Relaxed structures from a DFT study of the 180° domain wall on (11-20) in wurtzite Ga0.567Sc0.433N

They can include metastable forms and reference structures, such as a clean host or a free molecule. Learned potentials proposed many of the starting structures, and made any amorphous part.

The alloy with the wall at one place (Ga68N120Sc52), relaxed in r2SCAN+rVV10:
240
Lattice="10.3044 0 0 0 11.5918 0 0.001 2.8498 25.1816" pbc="T T T"
N 0.237 4.967 0.691
N 0.25 10.802 0.723
Ga 9.865 3.17 0.842
Ga 10.021 8.957 0.813
N 2.97 3.032 0.858
Sc 5.065 3.151 0.878
Sc 2.375 5.004 0.852
Ga 7.349 5.082 0.9
N 5.286 5.215 0.852
N 8.046 8.921 0.926
Ga 4.842 8.966 0.942
Ga 2.262 10.879 0.922
Sc 7.505 10.874 0.87
N 7.78 3.197 0.993
N 2.854 9.047 1.002
N 5.397 10.824 1.033
Sc 10.11 0.371 2.42
N 0.323 2.384 2.427
Sc 10.08 6.021 2.435
N 0.25 8.046 2.417
N 2.754 0.313 2.521
N 8.062 0.436 2.514
Ga 2.269 2.234 2.47
N 8.011 5.917 2.503
Ga 4.749 6.081 2.496
N 5.365 7.926 2.49
Ga 2.208 8.052 2.538
N 2.757 6.147 2.602
Sc 7.447 7.915 2.585
Ga 4.766 11.864 2.566
N 5.406 2.101 2.657
Ga 7.362 2.229 2.654
N 5.413 4.985 3.987
Ga 7.365 5.034 4.113
Ga 4.774 3.14 4.169
N 2.787 3.192 4.159
Sc 10.055 3.24 4.244
Ga 2.246 5.124 4.213
N 2.631 9.042 4.21
Sc 4.765 9.018 4.165
N 0.236 10.976 4.168
Ga 2.205 10.971 4.161
N 5.345 11.005 4.204
Sc 7.436 10.98 4.209
N 7.958 3.17 4.273
N 0.297 5.233 4.283
N 7.992 8.975 4.305
Sc 10.102 8.962 4.253
N 7.881 6.102 5.731
N 2.806 11.948 5.734
N 5.374 2.262 5.834
N 2.887 5.968 5.818
Sc 4.956 5.976 5.776
N 5.406 7.993 5.834
Ga 4.781 11.973 5.783
Ga 2.267 2.231 5.854
Ga 7.341 2.214 5.887
Ga 9.884 6.087 5.867
Ga 7.391 8.019 5.878
Sc 10.024 11.908 5.918
N 0.339 2.282 5.982
Sc 2.277 7.938 5.971
N 7.946 11.944 5.959
N 0.194 7.924 6.067
N 5.344 11.01 7.391
N 2.862 3.056 7.531
N 8.017 3.051 7.502
Ga 4.807 3.159 7.49
Sc 2.222 5.029 7.526
N 0.071 5.071 7.476
Sc 7.503 5.066 7.536
N 0.276 10.783 7.549
Sc 2.358 10.893 7.519
Ga 7.334 10.956 7.505
Ga 9.956 3.16 7.559
N 5.404 5.019 7.55
Sc 4.991 8.975 7.597
N 7.89 8.987 7.589
Ga 9.919 8.956 7.627
N 2.924 8.892 7.698
Ga 7.389 2.243 9.137
N 5.457 2.32 9.098
N 0.265 2.311 9.224
Ga 2.22 2.251 9.221
Sc 10.011 6.117 9.237
Sc 4.928 11.943 9.191
N 7.811 11.882 9.183
Sc 9.97 11.871 9.198
N 2.825 11.992 9.203
N 2.723 6.062 9.293
Sc 4.868 6.09 9.268
N 7.904 6.136 9.284
Ga 2.24 7.984 9.293
Ga 7.409 8.016 9.304
N 0.28 8.116 9.277
N 5.483 8.082 9.402
N 7.982 3.264 10.726
Ga 9.954 3.23 10.841
N 0.283 10.83 10.85
N 2.755 3.206 10.887
Sc 4.849 3.168 10.881
N 0.258 5.046 10.893
Ga 2.203 5.089 10.929
Ga 7.384 5.142 10.892
N 2.874 8.797 10.938
N 8.061 8.848 10.925
Ga 10.003 8.974 10.928
Sc 7.369 10.818 10.928
Sc 2.392 10.863 10.882
N 5.436 5.125 10.987
Ga 4.805 8.945 10.988
N 5.231 10.866 11.011
N 5.48 2.075 12.533
Sc 7.548 2.218 12.512
N 0.152 2.345 12.568
Ga 2.164 2.325 12.559
N 2.688 6.027 12.615
N 7.918 6.032 12.572
Sc 10.037 6.067 12.595
Ga 2.22 7.964 12.562
Ga 7.431 7.961 12.554
N 0.291 8.094 12.581
N 5.496 8.131 12.609
N 8.069 11.835 12.555
Ga 4.741 11.899 12.603
Sc 10.14 11.852 12.576
N 2.73 12.045 12.566
Sc 4.814 6.144 12.663
N 2.888 8.911 14.102
N 8.034 8.935 14.112
N 2.841 3.179 14.175
Ga 2.217 4.993 14.242
Ga 7.391 5.095 14.206
Ga 4.851 8.995 14.193
Ga 10.025 9.001 14.206
Sc 7.402 10.884 14.224
Sc 4.988 3.142 14.263
N 7.84 3.201 14.33
Ga 9.891 3.217 14.255
N 0.227 4.989 14.251
N 5.412 5.142 14.342
N 0.308 10.817 14.277
Sc 2.446 10.938 14.287
N 5.214 10.949 14.303
Ga 2.875 2.261 15.936
N 7.61 6.038 15.879
Sc 2.87 7.904 15.908
N 5.061 7.964 15.873
N 9.962 2.363 16.014
N 2.375 5.944 15.952
Sc 0.256 6.026 16.019
Ga 5.536 6.09 15.997
Sc 8.021 8.036 15.967
N 10.168 8.06 15.955
Sc 0.143 11.922 16.002
Ga 5.482 11.92 16.042
N 2.224 12.054 16.034
N 4.886 2.159 16.079
Ga 8.007 2.224 16.068
N 7.557 11.895 16.061
N 2.277 3.294 17.46
Ga 5.466 3.168 17.632
Ga 0.335 3.268 17.6
Ga 2.952 5.107 17.601
N 4.954 5.107 17.621
Sc 7.972 5.067 17.645
Sc 5.446 8.969 17.64
N 4.864 10.947 17.573
N 7.404 3.065 17.687
Ga 0.36 8.9 17.666
N 2.329 8.87 17.672
N 10.105 10.766 17.697
Sc 2.784 10.907 17.656
Ga 8.115 10.889 17.686
N 10.03 5.095 17.782
N 7.521 9.045 17.774
Sc 2.77 2.272 19.21
N 4.827 2.308 19.226
Ga 8.118 2.2 19.287
N 10.121 2.306 19.262
Ga 0.371 6.042 19.343
N 2.34 6.038 19.299
Ga 5.466 6.09 19.286
N 7.403 6.2 19.264
Ga 2.883 7.932 19.279
N 4.813 7.89 19.276
N 10.078 7.949 19.332
Sc 5.457 11.936 19.285
N 7.606 11.911 19.255
Ga 8.104 8.009 19.351
Sc 0.249 11.836 19.407
N 2.345 11.838 19.435
N 7.506 3.046 20.939
Ga 0.338 3.23 20.917
N 2.31 3.319 20.921
Sc 7.993 5.097 20.919
N 10.061 5.077 20.936
N 2.354 8.942 20.875
Sc 5.408 3.161 20.986
Ga 2.943 5.142 20.973
N 4.936 5.226 20.973
Sc 5.42 8.845 21.014
N 7.494 8.813 21.035
Ga 0.373 8.931 20.965
Ga 2.944 10.825 20.978
Sc 7.984 10.826 20.993
N 4.946 10.872 21.037
N 10.042 10.77 21.097
Ga 5.544 6.107 22.636
N 7.529 6.118 22.645
Sc 2.829 7.902 22.648
N 10.123 8.018 22.632
N 2.268 11.714 22.559
N 7.444 11.91 22.643
N 4.748 13.601 22.574
Sc 2.697 13.73 22.578
Ga 8.096 13.738 22.592
N 10.146 13.745 22.595
N 2.34 5.874 22.712
Sc 0.252 5.958 22.744
Ga 8.124 7.96 22.675
Ga 0.337 11.751 22.651
Ga 5.49 11.827 22.666
N 4.89 7.925 22.787
N 7.356 2.978 24.168
N 5.082 5.04 24.188
Sc 5.243 2.984 24.308
Ga 0.351 3.11 24.283
Ga 3.018 4.995 24.312
Sc 7.799 4.975 24.343
N 7.48 8.791 24.326
Ga 0.352 8.931 24.268
N 2.336 8.932 24.312
Ga 5.478 8.957 24.317
Sc 7.977 10.805 24.318
N 10.149 10.821 24.303
Sc 2.852 10.874 24.34
N 5.025 10.873 24.346
N 2.45 3.133 24.417
N 9.929 4.888 24.42
